Relaxed point defects in Li4Mn2Zn13Hg16Se32 (Cmm2)

Each is one defect in a periodic cell, named by the atoms that it adds and removes. Nearby atoms may have rearranged, and its site needn't be the most stable one. Unless it was free, the lattice is the bulk crystal's, which may come from another functional.

One interstitial H atom (HHg16Li4Mn2Se32Zn13, net moment 0.2 μB), relaxed in r2SCAN+rVV10 with the lattice free:
68
Lattice="-8.3248 -8.3619 -0.0559 -0.0268 16.7506 0.0799 -0.0229 -0.0572 -11.9758" pbc="T T T"
Zn -4.184 8.299 -11.889
Se -6.296 -4.273 -10.717
Se -2.134 -0.197 -10.681
Se -6.308 4.144 -10.659
Se -2.137 4.12 -10.741
Se -6.351 -0.041 -10.644
Se -6.285 8.395 -10.595
Se -2.137 12.48 -10.607
Se -2.107 8.062 -10.522
Hg -2.36 1.975 -9.209
Hg -6.145 -2.241 -9.08
Li -0.047 -0.046 -9.059
Hg -6.13 6.218 -9.066
Hg -2.271 10.29 -9.118
Hg -6.293 2.105 -8.97
Li -0.106 8.205 -8.905
Hg -6.26 10.456 -8.887
Hg -2.186 14.475 -8.883
Hg -2.104 5.613 -8.509
Se -4.227 1.959 -7.357
Se -0.133 2.046 -7.393
H -2.479 4.161 -7.419
Se -8.186 -2.051 -7.26
Se -4.188 -2.067 -7.311
Se -8.342 6.311 -7.347
Se -0.133 10.415 -7.324
Se -4.184 10.527 -7.287
Se -4.33 6.557 -7.24
Mn -3.886 4.248 -6.254
Zn -8.33 -4.249 -5.988
Zn -4.215 -0.026 -5.965
Zn -0.047 0.008 -5.991
Zn -8.276 4.182 -6.012
Zn -4.283 8.539 -5.888
Mn -4.138 12.588 -5.873
Zn -0.032 8.409 -5.848
Se -6.135 4.099 -4.831
Se -6.263 -4.229 -4.664
Se -6.27 0.025 -4.619
Se -2.108 -0.014 -4.592
Se -2.013 4.242 -4.554
Se -2.16 8.361 -4.61
Se -1.987 12.526 -4.586
Se -6.37 8.428 -4.532
Hg -6.313 -2.111 -3.065
Hg -6.246 6.064 -3.13
Hg -6.297 2.165 -3.019
Hg -2.063 10.409 -2.951
Hg -6.197 -6.18 -2.886
Li -0.041 0.007 -2.923
Hg -2.191 2.189 -2.946
Hg -2.14 6.318 -2.882
Hg -2.175 14.522 -2.871
Se -4.238 -2.106 -1.354
Se -8.306 6.243 -1.41
Se -8.342 2.099 -1.321
Se -4.245 2.08 -1.302
Se -0.048 2.084 -1.331
Se -4.27 6.31 -1.322
Se -0.012 6.296 -1.308
Se -4.119 10.452 -1.239
Zn -4.171 -4.188 -0.036
Zn -4.207 -0.029 -0.008
Zn -4.206 4.21 -0.041
Zn -0.03 4.188 -0.05
Li -8.333 8.335 -0.005
Zn -0.091 8.366 0.004
Zn -0.041 12.56 0.018
